Relaxed structures: Fm-3m ScS(100) on P-3m1 PtS2(0001)

5 cells of ScS(100) on 6 of PtS2(0001), with [011] along [11-20]; the film is strained by +0.4% and −3.4% in the plane and +0.6% along its normal. The learned potential PET-MAD placed the film on the substrate, for up to three pairs of terminations. DFT then relaxed up to 6 Å on each side of the interface, with the rest of the substrate held and the rest of the film rigid, and the same atoms of each slab alone.

The interface (30 Pt, 85 S and 25 Sc atoms), relaxed in r2SCAN+rVV10:
140
Lattice="3.5561 0 0 0 18.4782 0 0 0 50.4" pbc="T T F"
S 1.774 1.02 7.133
S 3.552 4.1 7.133
S 1.774 7.179 7.133
S 3.552 10.259 7.133
S 1.774 13.339 7.133
S 3.552 16.419 7.133
Pt 1.774 3.072 8.37
Pt 3.552 6.152 8.37
Pt 1.774 9.232 8.37
Pt 3.552 12.311 8.37
Pt 1.774 15.391 8.37
Pt 3.552 18.471 8.37
S 3.552 2.048 9.583
S 1.774 5.128 9.583
S 3.552 8.208 9.583
S 1.774 11.287 9.583
S 3.552 14.367 9.583
S 1.774 17.447 9.583
S 1.778 1.027 12.216
S 0 4.106 12.216
S 1.778 7.186 12.216
S 0 10.266 12.216
S 1.778 13.345 12.216
S 0 16.425 12.216
Pt 0 0 13.441
Pt 1.778 3.08 13.441
Pt 0 6.159 13.441
Pt 1.778 9.239 13.441
Pt 0 12.319 13.441
Pt 1.778 15.399 13.441
S 0 2.053 14.667
S 1.778 5.133 14.667
S 0 8.213 14.667
S 1.778 11.292 14.667
S 0 14.372 14.667
S 1.778 17.452 14.667
S 1.778 1.027 17.31
S 0 4.106 17.31
S 1.778 7.186 17.31
S 0 10.266 17.31
S 1.778 13.345 17.31
S 0 16.425 17.31
Pt 0 0 18.535
Pt 1.778 3.08 18.535
Pt 0 6.159 18.535
Pt 1.778 9.239 18.535
Pt 0 12.319 18.535
Pt 1.778 15.399 18.535
S 0 2.053 19.76
S 1.778 5.133 19.76
S 0 8.213 19.76
S 1.778 11.292 19.76
S 0 14.372 19.76
S 1.778 17.452 19.76
S 1.778 1.027 22.403
S 0 4.106 22.403
S 1.778 7.186 22.403
S 0 10.266 22.403
S 1.778 13.345 22.403
S 0 16.425 22.403
Pt 0 0 23.628
Pt 1.778 3.08 23.628
Pt 0 6.159 23.628
Pt 1.778 9.239 23.628
Pt 0 12.319 23.628
Pt 1.778 15.399 23.628
S 0 2.053 24.854
S 1.778 5.133 24.854
S 0 8.213 24.854
S 1.778 11.292 24.854
S 0 14.372 24.854
S 1.778 17.452 24.854
S 3.556 16.522 27.223
S 1.778 1.093 27.354
S 1.778 13.238 27.522
S 0 4.096 27.624
S 1.778 6.966 27.571
S 3.555 10.408 27.889
Pt 1.778 15.565 28.414
Pt 3.556 0.02 28.528
Pt 1.778 3.04 28.786
Pt 0 6.087 28.886
Pt 1.777 9.304 28.923
Pt 3.556 12.515 28.934
S 3.556 14.768 29.881
S 1.778 17.702 29.93
S 0 1.833 30.002
S 0 8.127 30.069
S 1.778 5.063 30.193
S 1.777 11.864 30.37
Sc 1.777 15.774 31.629
Sc 1.777 1.051 31.947
Sc 1.777 8.51 31.951
S 3.556 17.671 32.734
Sc 1.777 4.834 32.764
Sc 1.777 12.199 32.818
S 3.555 2.875 32.884
S 3.555 6.702 32.908
S 3.555 10.243 32.873
S 3.555 14.084 32.906
S 1.777 1.052 35.415
Sc 3.555 2.924 35.447
S 1.777 4.757 35.427
S 1.777 12.149 35.448
Sc 3.555 13.995 35.45
Sc 3.555 17.686 35.39
Sc 3.555 6.589 35.46
S 1.777 8.453 35.464
Sc 3.555 10.311 35.454
S 1.777 15.857 35.452
Sc 1.777 1.057 38.065
S 3.555 2.905 38.065
Sc 1.777 4.753 38.065
S 3.555 6.6 38.065
Sc 1.777 8.448 38.065
S 3.555 10.296 38.065
Sc 1.777 12.144 38.065
S 3.555 13.992 38.065
Sc 1.777 15.839 38.065
S 3.555 17.687 38.065
S 1.776 1.052 40.614
S 1.776 4.747 40.614
S 1.776 8.443 40.614
S 1.776 12.139 40.614
S 1.776 15.834 40.614
Sc 0 2.9 40.705
Sc 0 6.596 40.705
Sc 0 10.291 40.705
Sc 0 13.987 40.705
Sc 0 17.683 40.705
Sc 1.777 1.051 43.081
Sc 1.777 4.747 43.081
Sc 1.777 8.442 43.081
Sc 1.777 12.138 43.081
Sc 1.777 15.834 43.081
S 3.554 2.899 43.41
S 3.554 6.595 43.41
S 3.554 10.29 43.41
S 3.554 13.986 43.41
S 3.554 17.681 43.41

The strained slab of Fm-3m ScS(100) alone (25 S and 25 Sc atoms), relaxed in r2SCAN+rVV10:
50
Lattice="3.5561 0 0 0 18.4782 0 0 0 24" pbc="T T F"
S 3.555 2.763 6.608
S 3.555 6.458 6.608
S 3.555 10.154 6.608
S 3.555 13.85 6.608
S 3.554 17.545 6.608
Sc 1.776 0.915 6.987
Sc 1.776 4.611 6.987
Sc 1.776 8.306 6.987
Sc 1.776 12.002 6.987
Sc 1.776 15.697 6.987
Sc 3.555 2.764 9.306
Sc 3.555 6.459 9.306
Sc 3.555 10.155 9.306
Sc 3.555 13.851 9.306
Sc 3.555 17.546 9.306
S 1.777 0.916 9.456
S 1.777 4.612 9.456
S 1.777 8.307 9.456
S 1.777 12.003 9.456
S 1.777 15.698 9.456
Sc 1.776 0.919 12.006
S 3.554 2.767 12.006
Sc 1.776 4.614 12.006
S 3.554 6.462 12.006
Sc 1.776 8.31 12.006
S 3.554 10.158 12.006
Sc 1.776 12.006 12.006
S 3.554 13.854 12.006
Sc 1.776 15.701 12.006
S 3.554 17.549 12.006
S 1.776 0.914 14.554
Sc 3.555 2.762 14.645
S 1.776 4.609 14.554
Sc 3.555 6.458 14.645
S 1.776 8.305 14.554
Sc 3.555 10.153 14.645
S 1.776 12.001 14.554
Sc 3.555 13.849 14.645
S 1.776 15.696 14.554
Sc 3.555 17.545 14.645
Sc 1.776 0.913 17.021
Sc 1.776 4.609 17.021
Sc 1.776 8.304 17.021
Sc 1.776 12 17.021
Sc 1.776 15.696 17.021
S 3.554 2.761 17.35
S 3.554 6.457 17.35
S 3.554 10.152 17.35
S 3.554 13.848 17.35
S 3.554 17.543 17.35
